Relaxed structures from a DFT study of a neutral As atom on Si's site in clean Si(001)-2×1, with its top layer of Sb

They can include metastable forms and reference structures, such as a clean host or a free molecule. Learned potentials proposed many of the starting structures, and made any amorphous part.

A slab (AsH32Sb16Si207, net moment 1 μB), relaxed in r2SCAN+rVV10 with the first 64 atoms held:
256
Lattice="15.3748 0 0 0 15.3748 0 0 0 32.5" pbc="T T F"
H 1.133 1.922 6
H 2.711 1.922 6
H 4.977 1.922 6
H 6.554 1.922 6
H 8.82 1.922 6
H 10.398 1.922 6
H 12.664 1.922 6
H 14.242 1.922 6
H 1.133 5.766 6
H 2.711 5.766 6
H 4.977 5.766 6
H 6.554 5.766 6
H 8.82 5.766 6
H 10.398 5.766 6
H 12.664 5.766 6
H 14.242 5.766 6
H 1.133 9.609 6
H 2.711 9.609 6
H 4.977 9.609 6
H 6.554 9.609 6
H 8.82 9.609 6
H 10.398 9.609 6
H 12.664 9.609 6
H 14.242 9.609 6
H 1.133 13.453 6
H 2.711 13.453 6
H 4.977 13.453 6
H 6.554 13.453 6
H 8.82 13.453 6
H 10.398 13.453 6
H 12.664 13.453 6
H 14.242 13.453 6
Si 0 1.922 6.968
Si 3.844 1.922 6.968
Si 7.687 1.922 6.968
Si 11.531 1.922 6.968
Si 0 5.766 6.968
Si 3.844 5.766 6.968
Si 7.687 5.766 6.968
Si 11.531 5.766 6.968
Si 0 9.609 6.968
Si 3.844 9.609 6.968
Si 7.687 9.609 6.968
Si 11.531 9.609 6.968
Si 0 13.453 6.968
Si 3.844 13.453 6.968
Si 7.687 13.453 6.968
Si 11.531 13.453 6.968
Si 0 0 8.327
Si 3.844 0 8.327
Si 7.687 0 8.327
Si 11.531 0 8.327
Si 0 3.844 8.327
Si 3.844 3.844 8.327
Si 7.687 3.844 8.327
Si 11.531 3.844 8.327
Si 0 7.687 8.327
Si 3.844 7.687 8.327
Si 7.687 7.687 8.327
Si 11.531 7.687 8.327
Si 0 11.531 8.327
Si 3.844 11.531 8.327
Si 7.687 11.531 8.327
Si 11.531 11.531 8.327
Si 1.922 0 9.682
Si 5.766 0 9.687
Si 9.609 0 9.681
Si 13.452 0.001 9.686
Si 1.922 3.844 9.682
Si 5.766 3.844 9.687
Si 9.609 3.844 9.681
Si 13.453 3.844 9.687
Si 1.922 7.687 9.682
Si 5.766 7.687 9.687
Si 9.609 7.687 9.681
Si 13.453 7.687 9.687
Si 1.922 11.531 9.682
Si 5.766 11.531 9.687
Si 9.61 11.531 9.681
Si 13.453 11.531 9.687
Si 1.922 1.922 11.038
Si 5.766 1.922 11.048
Si 9.61 1.922 11.037
Si 13.453 1.922 11.048
Si 1.922 5.765 11.038
Si 5.766 5.765 11.048
Si 9.61 5.766 11.037
Si 13.453 5.766 11.048
Si 1.922 9.609 11.038
Si 5.766 9.609 11.048
Si 9.61 9.609 11.037
Si 13.453 9.609 11.048
Si 1.921 13.453 11.038
Si 5.766 13.453 11.048
Si 9.61 13.453 11.037
Si 13.451 13.453 11.045
Si 0.006 1.921 12.402
Si 3.839 1.921 12.401
Si 7.695 1.921 12.401
Si 11.525 1.921 12.402
Si 0.006 5.766 12.402
Si 3.838 5.765 12.402
Si 7.694 5.765 12.402
Si 11.525 5.765 12.402
Si 0.006 9.61 12.402
Si 3.839 9.61 12.401
Si 7.695 9.61 12.401
Si 11.525 9.609 12.402
Si 0.002 13.453 12.398
Si 3.838 13.453 12.401
Si 7.695 13.453 12.401
Si 11.525 13.453 12.401
Si 3.836 -0.001 13.761
Si 7.698 -0.001 13.76
Si 11.521 -0.001 13.761
Si 0.009 3.844 13.761
Si 3.836 3.843 13.76
Si 7.698 3.843 13.76
Si 11.522 3.843 13.761
Si 0.009 7.688 13.761
Si 3.836 7.688 13.761
Si 7.698 7.688 13.76
Si 11.522 7.687 13.761
Si 0.006 11.533 13.758
Si 3.836 11.531 13.761
Si 7.698 11.531 13.761
Si 11.521 11.531 13.761
Si 0.007 15.373 13.759
Si 5.769 -0.001 15.101
Si 9.61 -0.001 15.141
Si 13.451 0.001 15.101
Si 1.923 3.843 15.138
Si 5.768 3.843 15.1
Si 9.61 3.843 15.14
Si 13.452 3.843 15.101
Si 1.923 7.688 15.138
Si 5.768 7.688 15.1
Si 9.609 7.688 15.14
Si 13.453 7.688 15.101
Si 1.92 11.535 15.134
Si 5.768 11.532 15.101
Si 9.61 11.532 15.141
Si 13.451 11.53 15.102
Si 1.92 15.37 15.134
Si 5.767 5.765 16.449
Si 1.919 1.916 16.498
Si 5.768 1.921 16.45
Si 9.61 1.921 16.508
Si 13.45 1.923 16.454
Si 1.926 5.765 16.505
Si 9.61 5.765 16.507
Si 13.453 5.765 16.452
Si 1.919 9.615 16.498
Si 5.768 9.61 16.45
Si 9.61 9.61 16.508
Si 13.45 9.608 16.454
Si 1.929 13.453 16.505
Si 5.771 13.453 16.453
Si 9.61 13.453 16.51
Si 13.454 13.453 16.452
Si 3.869 1.913 17.825
Si 7.66 1.919 17.84
Si 11.557 1.923 17.845
Si 15.346 1.919 17.835
Si 3.877 5.766 17.837
Si 7.659 5.765 17.838
Si 11.56 5.766 17.84
Si 15.348 5.765 17.835
Si 3.868 9.619 17.825
Si 7.66 9.611 17.84
Si 11.558 9.607 17.845
Si 15.346 9.611 17.835
Si 3.881 13.452 17.841
Si 7.661 13.452 17.844
Si 11.562 13.453 17.84
Si 15.351 13.452 17.831
Si 3.896 0.001 19.199
Si 7.65 0.001 19.204
Si 11.576 0 19.202
Si 3.879 3.833 19.182
Si 7.648 3.842 19.196
Si 11.57 3.85 19.206
Si 15.335 3.842 19.192
Si 3.879 7.699 19.182
Si 7.648 7.687 19.196
Si 11.569 7.681 19.207
Si 15.335 7.688 19.192
Si 3.896 11.53 19.199
Si 7.65 11.529 19.205
Si 11.576 11.531 19.201
Si 15.341 11.533 19.192
Si 15.341 15.372 19.192
Si 1.93 -0.001 20.465
Si 9.613 0.001 20.478
Si 1.924 3.841 20.465
Si 9.602 3.843 20.484
Si 1.924 7.69 20.464
Si 9.602 7.688 20.486
Si 1.93 11.532 20.465
Si 9.614 11.529 20.479
Si 5.755 3.82 20.615
Si 13.457 3.841 20.638
Si 5.755 7.711 20.614
Si 13.458 7.689 20.639
Si 13.463 11.536 20.634
Si 13.464 15.369 20.635
Si 5.774 0.005 20.652
Si 5.774 11.526 20.652
Si 1.933 1.92 21.791
Si 9.619 1.922 21.81
Si 1.919 5.766 21.786
Si 9.626 5.765 21.816
Si 1.934 9.61 21.79
Si 9.619 9.609 21.812
Si 1.93 13.453 21.792
Si 9.612 13.453 21.804
Si 5.677 5.766 21.92
Si 5.785 1.928 22.048
Si 13.473 1.915 22.026
Si 13.459 5.764 22.028
Si 5.786 9.602 22.049
Si 13.473 9.616 22.026
Si 5.772 13.453 22.039
Si 13.463 13.452 22.035
Si 11.449 1.91 23.25
Si 3.723 5.766 23.247
Si 0.127 1.92 23.254
Si 3.742 1.923 23.254
Si 7.822 1.948 23.287
Si 0.114 5.765 23.253
As 7.752 5.767 23.301
Si 11.438 5.764 23.28
Si 0.127 9.612 23.253
Si 3.742 9.606 23.255
Si 7.822 9.584 23.29
Si 11.449 9.62 23.251
Si 0.122 13.452 23.256
Si 3.738 13.453 23.256
Si 7.802 13.453 23.267
Si 11.429 13.452 23.257
Sb 0.455 0 24.939
Sb 3.403 0.001 24.939
Sb 0.454 3.844 24.936
Sb 3.402 3.846 24.936
Sb 0.449 7.688 24.935
Sb 3.398 7.685 24.937
Sb 0.458 11.531 24.94
Sb 3.407 11.529 24.938
Sb 11.101 11.532 24.943
Sb 11.102 15.372 24.942
Sb 8.157 0.007 24.955
Sb 11.188 3.82 24.951
Sb 11.19 7.709 24.951
Sb 8.156 11.524 24.956
Sb 8.274 3.797 25.055
Sb 8.279 7.735 25.058

A slab (AsH32Sb16Si207, net moment 1 μB), relaxed in r2SCAN+rVV10 with the first 64 atoms held:
256
Lattice="15.3748 0 0 0 15.3748 0 0 0 32.5" pbc="T T F"
H 1.133 1.922 6
H 2.711 1.922 6
H 4.977 1.922 6
H 6.554 1.922 6
H 8.82 1.922 6
H 10.398 1.922 6
H 12.664 1.922 6
H 14.242 1.922 6
H 1.133 5.766 6
H 2.711 5.766 6
H 4.977 5.766 6
H 6.554 5.766 6
H 8.82 5.766 6
H 10.398 5.766 6
H 12.664 5.766 6
H 14.242 5.766 6
H 1.133 9.609 6
H 2.711 9.609 6
H 4.977 9.609 6
H 6.554 9.609 6
H 8.82 9.609 6
H 10.398 9.609 6
H 12.664 9.609 6
H 14.242 9.609 6
H 1.133 13.453 6
H 2.711 13.453 6
H 4.977 13.453 6
H 6.554 13.453 6
H 8.82 13.453 6
H 10.398 13.453 6
H 12.664 13.453 6
H 14.242 13.453 6
Si 0 1.922 6.968
Si 3.844 1.922 6.968
Si 7.687 1.922 6.968
Si 11.531 1.922 6.968
Si 0 5.766 6.968
Si 3.844 5.766 6.968
Si 7.687 5.766 6.968
Si 11.531 5.766 6.968
Si 0 9.609 6.968
Si 3.844 9.609 6.968
Si 7.687 9.609 6.968
Si 11.531 9.609 6.968
Si 0 13.453 6.968
Si 3.844 13.453 6.968
Si 7.687 13.453 6.968
Si 11.531 13.453 6.968
Si 0 0 8.327
Si 3.844 0 8.327
Si 7.687 0 8.327
Si 11.531 0 8.327
Si 0 3.844 8.327
Si 3.844 3.844 8.327
Si 7.687 3.844 8.327
Si 11.531 3.844 8.327
Si 0 7.687 8.327
Si 3.844 7.687 8.327
Si 7.687 7.687 8.327
Si 11.531 7.687 8.327
Si 0 11.531 8.327
Si 3.844 11.531 8.327
Si 7.687 11.531 8.327
Si 11.531 11.531 8.327
Si 1.922 0 9.682
Si 5.766 0 9.687
Si 9.609 0 9.682
Si 13.453 0 9.686
Si 1.922 3.844 9.682
Si 5.765 3.844 9.687
Si 9.609 3.843 9.682
Si 13.453 3.843 9.687
Si 1.922 7.688 9.682
Si 5.766 7.687 9.687
Si 9.609 7.688 9.682
Si 13.453 7.688 9.687
Si 1.922 11.531 9.682
Si 5.766 11.531 9.687
Si 9.609 11.531 9.682
Si 13.453 11.531 9.686
Si 1.922 1.922 11.038
Si 5.765 1.922 11.048
Si 9.61 1.922 11.038
Si 13.453 1.921 11.048
Si 1.921 5.766 11.037
Si 5.766 5.766 11.048
Si 9.61 5.765 11.037
Si 13.453 5.766 11.047
Si 1.922 9.61 11.038
Si 5.766 9.609 11.048
Si 9.61 9.609 11.038
Si 13.453 9.61 11.048
Si 1.922 13.453 11.038
Si 5.766 13.453 11.048
Si 9.609 13.453 11.038
Si 13.453 13.453 11.045
Si 0.006 1.921 12.402
Si 3.838 1.921 12.402
Si 7.693 1.922 12.401
Si 11.526 1.92 12.402
Si 0.005 5.766 12.401
Si 3.837 5.766 12.401
Si 7.694 5.765 12.401
Si 11.526 5.765 12.401
Si 0.006 9.611 12.402
Si 3.838 9.609 12.401
Si 7.693 9.61 12.402
Si 11.525 9.61 12.402
Si 0.005 13.454 12.4
Si 3.838 13.453 12.402
Si 7.693 13.453 12.402
Si 11.526 13.452 12.4
Si 0.008 -0.001 13.761
Si 3.834 0 13.762
Si 7.696 0.001 13.761
Si 0.008 3.844 13.76
Si 3.834 3.844 13.76
Si 7.698 3.844 13.76
Si 11.523 3.843 13.76
Si 0.008 7.689 13.76
Si 3.833 7.687 13.76
Si 7.697 7.687 13.76
Si 11.523 7.687 13.76
Si 0.008 11.533 13.76
Si 3.835 11.53 13.761
Si 7.697 11.531 13.762
Si 11.522 11.532 13.761
Si 11.523 15.373 13.76
Si 5.766 -0.001 15.102
Si 13.453 0 15.101
Si 1.921 3.843 15.138
Si 5.766 3.843 15.098
Si 9.611 3.842 15.138
Si 13.453 3.844 15.101
Si 1.921 7.689 15.138
Si 5.765 7.688 15.098
Si 9.61 7.688 15.138
Si 13.453 7.687 15.101
Si 1.921 11.533 15.137
Si 5.766 11.532 15.102
Si 9.61 11.533 15.14
Si 13.453 11.532 15.101
Si 1.921 15.373 15.139
Si 9.61 15.373 15.137
Si 5.766 5.766 16.448
Si 1.918 1.922 16.504
Si 5.766 1.922 16.452
Si 9.614 1.919 16.504
Si 13.453 1.922 16.452
Si 1.919 5.767 16.503
Si 9.612 5.764 16.503
Si 13.453 5.765 16.451
Si 1.917 9.612 16.503
Si 5.765 9.609 16.451
Si 9.613 9.609 16.504
Si 13.453 9.609 16.452
Si 1.924 13.452 16.509
Si 5.766 13.453 16.455
Si 9.608 13.453 16.509
Si 13.453 13.453 16.453
Si 3.872 1.919 17.835
Si 7.66 1.915 17.833
Si 11.562 1.921 17.84
Si 15.344 1.922 17.84
Si 3.871 5.767 17.831
Si 7.66 5.764 17.832
Si 11.561 5.766 17.839
Si 15.345 5.765 17.839
Si 3.871 9.616 17.833
Si 7.659 9.612 17.835
Si 11.562 9.609 17.84
Si 15.344 9.61 17.839
Si 3.874 13.454 17.844
Si 7.657 13.452 17.844
Si 11.559 13.454 17.838
Si 15.347 13.452 17.838
Si 3.887 0.004 19.203
Si 7.647 0.001 19.203
Si 11.574 0 19.199
Si 15.334 -0.002 19.197
Si 3.872 3.846 19.188
Si 7.662 3.842 19.185
Si 11.574 3.844 19.199
Si 15.331 3.844 19.2
Si 3.869 7.69 19.185
Si 7.66 7.685 19.188
Si 11.575 7.686 19.2
Si 15.331 7.687 19.198
Si 3.884 11.53 19.203
Si 7.645 11.527 19.203
Si 11.572 11.532 19.197
Si 15.333 11.531 19.198
Si 1.922 0.002 20.473
Si 9.612 0.001 20.475
Si 1.919 3.842 20.476
Si 9.612 3.841 20.475
Si 1.919 7.69 20.474
Si 9.612 7.689 20.476
Si 1.92 11.53 20.474
Si 9.61 11.529 20.473
Si 5.768 0.005 20.647
Si 5.768 3.781 20.588
Si 13.453 3.844 20.644
Si 5.762 7.75 20.587
Si 13.453 7.686 20.644
Si 5.764 11.526 20.647
Si 13.452 11.534 20.637
Si 13.454 15.372 20.637
Si 1.92 1.922 21.804
Si 9.613 1.922 21.805
Si 1.919 5.767 21.796
Si 9.612 5.764 21.798
Si 1.918 9.609 21.805
Si 9.612 9.609 21.804
Si 1.921 13.454 21.798
Si 9.611 13.452 21.798
Si 13.454 1.917 22.03
As 5.766 5.766 22.023
Si 13.453 5.766 22.04
Si 13.453 9.614 22.03
Si 5.766 13.453 22.041
Si 13.453 13.453 22.034
Si 5.769 1.92 22.061
Si 5.763 9.611 22.06
Si 0.105 1.925 23.261
Si 3.727 1.927 23.269
Si 7.808 1.928 23.273
Si 11.429 1.92 23.261
Si 0.111 5.766 23.267
Si 3.676 5.771 23.311
Si 7.856 5.76 23.314
Si 11.421 5.764 23.267
Si 0.103 9.61 23.261
Si 3.724 9.604 23.273
Si 7.805 9.603 23.269
Si 11.427 9.606 23.261
Si 0.111 13.454 23.258
Si 3.73 13.454 23.26
Si 7.802 13.452 23.26
Si 11.421 13.452 23.258
Sb 0.444 0.001 24.942
Sb 3.392 -0.001 24.946
Sb 11.12 3.835 24.949
Sb 0.414 7.695 24.949
Sb 0.445 11.534 24.942
Sb 3.392 11.535 24.947
Sb 8.14 11.532 24.946
Sb 11.088 11.53 24.942
Sb 8.14 15.37 24.948
Sb 11.086 15.372 24.943
Sb 0.424 3.839 24.951
Sb 3.403 3.842 24.967
Sb 8.139 3.839 24.974
Sb 3.395 7.692 24.972
Sb 8.131 7.689 24.968
Sb 11.11 7.692 24.951

A slab (AsH32Sb16Si207), relaxed in r2SCAN+rVV10 with the first 64 atoms held:
256
Lattice="15.3748 0 0 0 15.3748 0 0 0 32.5" pbc="T T F"
H 1.133 1.922 6
H 2.711 1.922 6
H 4.977 1.922 6
H 6.554 1.922 6
H 8.82 1.922 6
H 10.398 1.922 6
H 12.664 1.922 6
H 14.242 1.922 6
H 1.133 5.766 6
H 2.711 5.766 6
H 4.977 5.766 6
H 6.554 5.766 6
H 8.82 5.766 6
H 10.398 5.766 6
H 12.664 5.766 6
H 14.242 5.766 6
H 1.133 9.609 6
H 2.711 9.609 6
H 4.977 9.609 6
H 6.554 9.609 6
H 8.82 9.609 6
H 10.398 9.609 6
H 12.664 9.609 6
H 14.242 9.609 6
H 1.133 13.453 6
H 2.711 13.453 6
H 4.977 13.453 6
H 6.554 13.453 6
H 8.82 13.453 6
H 10.398 13.453 6
H 12.664 13.453 6
H 14.242 13.453 6
Si 0 1.922 6.968
Si 3.844 1.922 6.968
Si 7.687 1.922 6.968
Si 11.531 1.922 6.968
Si 0 5.766 6.968
Si 3.844 5.766 6.968
Si 7.687 5.766 6.968
Si 11.531 5.766 6.968
Si 0 9.609 6.968
Si 3.844 9.609 6.968
Si 7.687 9.609 6.968
Si 11.531 9.609 6.968
Si 0 13.453 6.968
Si 3.844 13.453 6.968
Si 7.687 13.453 6.968
Si 11.531 13.453 6.968
Si 0 0 8.327
Si 3.844 0 8.327
Si 7.687 0 8.327
Si 11.531 0 8.327
Si 0 3.844 8.327
Si 3.844 3.844 8.327
Si 7.687 3.844 8.327
Si 11.531 3.844 8.327
Si 0 7.687 8.327
Si 3.844 7.687 8.327
Si 7.687 7.687 8.327
Si 11.531 7.687 8.327
Si 0 11.531 8.327
Si 3.844 11.531 8.327
Si 7.687 11.531 8.327
Si 11.531 11.531 8.327
Si 1.922 0 9.682
Si 5.765 0 9.687
Si 9.609 0 9.682
Si 13.453 0 9.687
Si 1.922 3.844 9.682
Si 5.766 3.844 9.687
Si 9.609 3.844 9.682
Si 13.453 3.843 9.687
Si 1.922 7.688 9.682
Si 5.766 7.688 9.687
Si 9.609 7.688 9.682
Si 13.453 7.687 9.687
Si 1.922 11.532 9.682
Si 5.765 11.531 9.687
Si 9.609 11.531 9.682
Si 13.453 11.531 9.687
Si 1.922 1.921 11.038
Si 5.766 1.922 11.048
Si 9.61 1.922 11.038
Si 13.453 1.921 11.048
Si 1.922 5.766 11.038
Si 5.765 5.766 11.047
Si 9.609 5.766 11.038
Si 13.453 5.765 11.048
Si 1.922 9.61 11.038
Si 5.765 9.61 11.048
Si 9.609 9.61 11.038
Si 13.453 9.609 11.048
Si 1.922 13.453 11.039
Si 5.765 13.453 11.048
Si 9.609 13.453 11.039
Si 13.453 13.453 11.048
Si 0.006 1.921 12.401
Si 3.838 1.921 12.402
Si 7.694 1.922 12.401
Si 11.526 1.92 12.401
Si 0.006 5.766 12.402
Si 3.838 5.765 12.402
Si 7.693 5.766 12.401
Si 11.525 5.765 12.401
Si 0.006 9.61 12.402
Si 3.838 9.61 12.401
Si 7.693 9.611 12.401
Si 11.525 9.609 12.401
Si 0.005 13.453 12.403
Si 3.838 13.453 12.403
Si 7.693 13.454 12.402
Si 11.526 13.452 12.402
Si 0.01 0 13.762
Si 3.835 0 13.763
Si 7.697 0.001 13.762
Si 11.523 -0.001 13.761
Si 0.01 3.843 13.76
Si 3.834 3.843 13.761
Si 7.696 3.844 13.759
Si 11.523 3.842 13.759
Si 0.01 7.688 13.761
Si 3.834 7.688 13.76
Si 7.696 7.689 13.759
Si 11.523 7.687 13.759
Si 0.009 11.531 13.763
Si 3.834 11.531 13.762
Si 7.696 11.532 13.761
Si 11.522 11.53 13.762
Si 1.922 -0.001 15.141
Si 5.767 0 15.104
Si 13.453 -0.001 15.102
Si 1.922 3.843 15.14
Si 5.765 3.843 15.1
Si 9.61 3.842 15.137
Si 13.453 3.842 15.1
Si 1.922 7.688 15.14
Si 5.766 7.69 15.1
Si 9.609 7.689 15.137
Si 13.453 7.688 15.1
Si 1.922 11.532 15.141
Si 5.766 11.532 15.102
Si 9.609 11.533 15.14
Si 13.451 11.531 15.104
Si 9.61 15.373 15.14
Si 5.761 5.766 16.448
Si 13.458 5.765 16.447
Si 1.922 1.922 16.507
Si 5.765 1.924 16.453
Si 9.61 1.921 16.505
Si 13.455 1.922 16.453
Si 1.922 5.766 16.506
Si 9.609 5.766 16.499
Si 1.922 9.61 16.507
Si 5.763 9.609 16.453
Si 9.609 9.61 16.505
Si 13.454 9.607 16.453
Si 1.922 13.453 16.507
Si 5.765 13.453 16.454
Si 9.609 13.453 16.51
Si 13.454 13.453 16.454
Si 3.872 1.922 17.841
Si 7.662 1.915 17.838
Si 11.559 1.917 17.837
Si 15.347 1.917 17.84
Si 3.873 5.767 17.839
Si 7.657 5.765 17.828
Si 11.562 5.766 17.828
Si 15.346 5.764 17.839
Si 3.872 9.614 17.841
Si 7.66 9.615 17.837
Si 11.557 9.616 17.838
Si 15.346 9.609 17.841
Si 3.873 13.454 17.839
Si 7.657 13.452 17.84
Si 11.561 13.454 17.84
Si 15.346 13.452 17.839
Si 3.883 0 19.201
Si 11.576 0 19.204
Si 3.881 3.846 19.198
Si 7.628 3.847 19.192
Si 11.594 3.849 19.19
Si 15.339 3.841 19.197
Si 3.879 7.69 19.198
Si 7.624 7.682 19.19
Si 11.59 7.684 19.192
Si 15.337 7.686 19.198
Si 3.883 11.535 19.202
Si 7.642 11.531 19.204
Si 11.576 11.534 19.204
Si 15.335 11.531 19.201
Si 7.642 15.372 19.204
Si 15.335 15.371 19.202
Si 9.613 3.788 20.428
Si 9.606 7.743 20.428
Si 1.923 3.842 20.479
Si 1.921 7.689 20.479
Si 1.922 11.533 20.476
Si 9.609 11.535 20.47
Si 1.922 15.373 20.477
Si 9.609 15.371 20.47
Si 5.759 3.836 20.644
Si 13.461 3.833 20.643
Si 5.758 7.698 20.643
Si 13.459 7.695 20.644
Si 5.761 11.536 20.645
Si 13.457 11.535 20.645
Si 5.762 15.372 20.645
Si 13.457 15.37 20.645
Si 1.922 1.92 21.802
Si 9.61 1.909 21.818
Si 1.922 5.765 21.803
As 9.609 5.766 21.781
Si 1.921 9.612 21.802
Si 9.607 9.622 21.818
Si 1.922 13.453 21.804
Si 9.609 13.453 21.809
Si 5.754 1.917 22.039
Si 13.464 1.916 22.039
Si 5.751 5.767 22.018
Si 13.468 5.764 22.018
Si 5.754 9.615 22.039
Si 13.464 9.614 22.039
Si 5.76 13.454 22.043
Si 13.458 13.453 22.043
Si 0.118 1.921 23.269
Si 3.726 1.918 23.27
Si 7.788 1.914 23.261
Si 11.431 1.908 23.262
Si 0.113 5.767 23.273
Si 3.73 5.763 23.273
Si 7.761 5.771 23.295
Si 11.457 5.76 23.295
Si 0.117 9.613 23.27
Si 3.726 9.611 23.269
Si 7.787 9.623 23.263
Si 11.43 9.617 23.261
Si 0.115 13.455 23.268
Si 3.728 13.451 23.268
Si 7.795 13.456 23.266
Si 11.423 13.45 23.265
Sb 8.134 3.837 24.943
Sb 11.078 3.829 24.945
Sb 8.139 7.702 24.946
Sb 11.084 7.694 24.943
Sb 0.449 0 24.955
Sb 8.135 0.001 24.954
Sb 0.447 3.842 24.954
Sb 3.397 3.84 24.955
Sb 0.446 7.691 24.955
Sb 3.396 7.689 24.954
Sb 0.446 11.535 24.955
Sb 3.394 11.531 24.955
Sb 8.133 11.536 24.954
Sb 11.082 11.53 24.953
Sb 3.398 15.371 24.955
Sb 11.085 15.37 24.954
